Relaxed crystal structures

KAg4In8 (I4/mmm), relaxed in r2SCAN:
{"group": "I4/mmm", "cell": {"a": 10.14, "c": 5.876}, "sites": [["K", "2a", 0, 0, 0], ["Ag", "8f", 0.25, 0.25, 0.25], ["In", "8i", 0.3467, 0, 0], ["In", "8j", 0.28, 0.5, 0]]}

KIr4O8 (I4/m), relaxed in r2SCAN:
{"group": "I4/m", "cell": {"a": 9.981, "c": 3.183}, "sites": [["K", "2a", 0, 0, 0], ["Ir", "8h", 0.1473, 0.3321, 0], ["O", "8h", 0.0481, 0.657, 0], ["O", "8h", 0.299, 0.6508, 0]]}

KNa8Ag4 (I4/mmm), relaxed in r2SCAN:
{"group": "I4/mmm", "cell": {"a": 10.966, "c": 5.916}, "sites": [["K", "2a", 0, 0, 0], ["Na", "8i", 0.3382, 0, 0], ["Na", "8j", 0.2768, 0.5, 0], ["Ag", "8f", 0.25, 0.25, 0.25]]}

KHf4S8 (R-3m), relaxed in r2SCAN:
{"group": "R-3m", "cell": {"a": 7.254, "c": 23.621}, "sites": [["K", "3a", 0, 0, 0], ["Hf", "3b", 0, 0, 0.5], ["Hf", "9d", 0.5, 0, 0.5], ["S", "6c", 0, 0, 0.2282], ["S", "18h", 0.1661, 0.8339, 0.562]]}

KNa8In4 (I4/mmm), relaxed in r2SCAN:
{"group": "I4/mmm", "cell": {"a": 11.592, "c": 6.121}, "sites": [["K", "2a", 0, 0, 0], ["Na", "8i", 0.341, 0, 0], ["Na", "8j", 0.2768, 0.5, 0], ["In", "8f", 0.25, 0.25, 0.25]]}

KCu8As4 (I4/m), relaxed in r2SCAN:
{"group": "I4/m", "cell": {"a": 10.527, "c": 3.86}, "sites": [["K", "2a", 0, 0, 0], ["Cu", "8h", 0.0134, 0.3756, 0], ["Cu", "8h", 0.2179, 0.6631, 0], ["As", "8h", 0.2389, 0.423, 0]]}

KNa8Tl4 (I4/mmm), relaxed in r2SCAN:
{"group": "I4/mmm", "cell": {"a": 11.432, "c": 6.414}, "sites": [["K", "2a", 0, 0, 0], ["Na", "8i", 0.3374, 0, 0], ["Na", "8j", 0.2756, 0.5, 0], ["Tl", "8f", 0.25, 0.25, 0.25]]}

KZr4Se8 (R-3m), relaxed in r2SCAN:
{"group": "R-3m", "cell": {"a": 7.595, "c": 24.558}, "sites": [["K", "3a", 0, 0, 0], ["Zr", "3b", 0, 0, 0.5], ["Zr", "9d", 0.5, 0, 0.5], ["Se", "6c", 0, 0, 0.2309], ["Se", "18h", 0.1657, 0.8343, 0.5646]]}

KSn4Se8 (R-3m), relaxed in r2SCAN:
{"group": "R-3m", "cell": {"a": 7.754, "c": 25.014}, "sites": [["K", "3a", 0, 0, 0], ["Sn", "3b", 0, 0, 0.5], ["Sn", "9d", 0.5, 0, 0.5], ["Se", "6c", 0, 0, 0.2296], ["Se", "18h", 0.1665, 0.8335, 0.1035]]}

Cs8KAu4 (I4/m), relaxed in r2SCAN:
{"group": "I4/m", "cell": {"a": 18.367, "c": 5.248}, "sites": [["Cs", "8h", 0.041, 0.3341, 0], ["Cs", "8h", 0.3086, 0.3503, 0], ["K", "2a", 0, 0, 0], ["Au", "8h", 0.1559, 0.6743, 0]]}

KBa8Pt4 (C2/m), relaxed in r2SCAN:
{"group": "C2/m", "cell": {"a": 22.73, "b": 4.632, "c": 15.669, "beta": 132.51}, "sites": [["K", "2a", 0, 0, 0], ["Ba", "4i", 0.04, 0, 0.7231], ["Ba", "4i", 0.2915, 0, 0.937], ["Ba", "4i", 0.3375, 0, 0.6484], ["Ba", "4i", 0.3545, 0, 0.3954], ["Pt", "4i", 0.1499, 0, 0.4729], ["Pt", "4i", 0.3345, 0, 0.1746]]}
